Relaxed crystal structures

NbMo2ReTe8 (Pmm2), relaxed in rev-vdW-DF2:
{"group": "Pmm2", "cell": {"a": 3.551, "b": 14.097, "c": 6.131}, "sites": [["Nb", "1a", 0, 0, 0], ["Mo", "1b", 0, 0.5, 0.3374], ["Mo", "1d", 0.5, 0.5, 0.8366], ["Re", "1c", 0.5, 0, 0.5151], ["Te", "2g", 0, 0.1265, 0.3461], ["Te", "2g", 0, 0.3716, 0.0038], ["Te", "2h", 0.5, 0.1335, 0.8336], ["Te", "2h", 0.5, 0.3714, 0.5031]]}

MoTe2 (P63/mmc), relaxed in rev-vdW-DF2:
{"group": "P6_3/mmc", "cell": {"a": 3.534, "c": 14.07}, "sites": [["Mo", "2c", "1/3", "2/3", 0.25], ["Te", "4f", "1/3", "2/3", 0.621]]}

CdIn2Te4 (I-4), relaxed in rev-vdW-DF2:
{"group": "I-4", "cell": {"a": 6.298, "c": 12.553}, "sites": [["Cd", "2a", 0, 0, 0], ["In", "2b", 0, 0, 0.5], ["In", "2c", 0, 0.5, 0.25], ["Te", "8g", 0.2803, 0.2226, 0.1391]]}

CdAl2Te4 (P-3m1), relaxed in rev-vdW-DF2:
{"group": "P-3m1", "cell": {"a": 4.277, "c": 14.133}, "sites": [["Cd", "1a", 0, 0, 0], ["Te", "2d", "1/3", "2/3", 0.1135], ["Al", "2d", "1/3", "2/3", 0.2937], ["Te", "2d", "2/3", "1/3", 0.3777]]}

CdTe (Fm-3m), relaxed in rev-vdW-DF2:
{"group": "Fm-3m", "cell": {"a": 6.072}, "sites": [["Cd", "4a", 0, 0, 0], ["Te", "4b", 0.5, 0.5, 0.5]]}

AsTeI (P3m1), relaxed in rev-vdW-DF2:
{"group": "P3m1", "cell": {"a": 4.061, "c": 6.667}, "sites": [["As", "1a", 0, 0, 0], ["Te", "1c", "2/3", "1/3", 0.7664], ["I", "1b", "1/3", "2/3", 0.2959]]}

TeO2 (P21/c), relaxed in rev-vdW-DF2:
{"group": "P2_1/c", "cell": {"a": 6.087, "b": 5.417, "c": 5.722, "beta": 101.48}, "sites": [["Te", "4e", 0.2408, 0.0205, 0.6773], ["O", "4e", 0.0563, 0.6583, 0.8551], ["O", "4e", 0.3542, 0.237, -0.0204]]}

GeTe3I2 (R-3m), relaxed in rev-vdW-DF2:
{"group": "R-3m", "cell": {"a": 4.219, "c": 41.305}, "sites": [["Te", "3a", 0, 0, 0], ["Te", "6c", 0, 0, 0.3776], ["Ge", "3b", 0, 0, 0.5], ["I", "6c", 0, 0, 0.1235]]}

GeTe3I2 (P-3m1), relaxed in rev-vdW-DF2:
{"group": "P-3m1", "cell": {"a": 4.223, "c": 13.626}, "sites": [["Te", "1a", 0, 0, 0], ["Te", "2d", "1/3", "2/3", 0.1341], ["Ge", "1b", 0, 0, 0.5], ["I", "2d", "2/3", "1/3", 0.3695]]}

Sn2Te3I4 (P-3m1), relaxed in rev-vdW-DF2:
{"group": "P-3m1", "cell": {"a": 4.367, "c": 20.829}, "sites": [["Te", "1a", 0, 0, 0], ["Te", "2d", "1/3", "2/3", 0.0844], ["I", "2d", "2/3", "1/3", 0.2341], ["Sn", "2c", 0, 0, 0.3277], ["I", "2d", "1/3", "2/3", 0.4212]]}

Ge2Te3Br4 (P-3m1), relaxed in rev-vdW-DF2:
{"group": "P-3m1", "cell": {"a": 4.101, "c": 19.412}, "sites": [["Te", "1a", 0, 0, 0], ["Te", "2d", "1/3", "2/3", 0.0969], ["Br", "2d", "2/3", "1/3", 0.2585], ["Ge", "2c", 0, 0, 0.3405], ["Br", "2d", "1/3", "2/3", 0.422]]}

GeTe3I2 (P-3m1), relaxed in r2SCAN+rVV10:
{"group": "P-3m1", "cell": {"a": 4.206, "c": 13.754}, "sites": [["Te", "1a", 0, 0, 0], ["Te", "2d", "1/3", "2/3", 0.1314], ["Ge", "1b", 0, 0, 0.5], ["I", "2d", "2/3", "1/3", 0.3722]]}
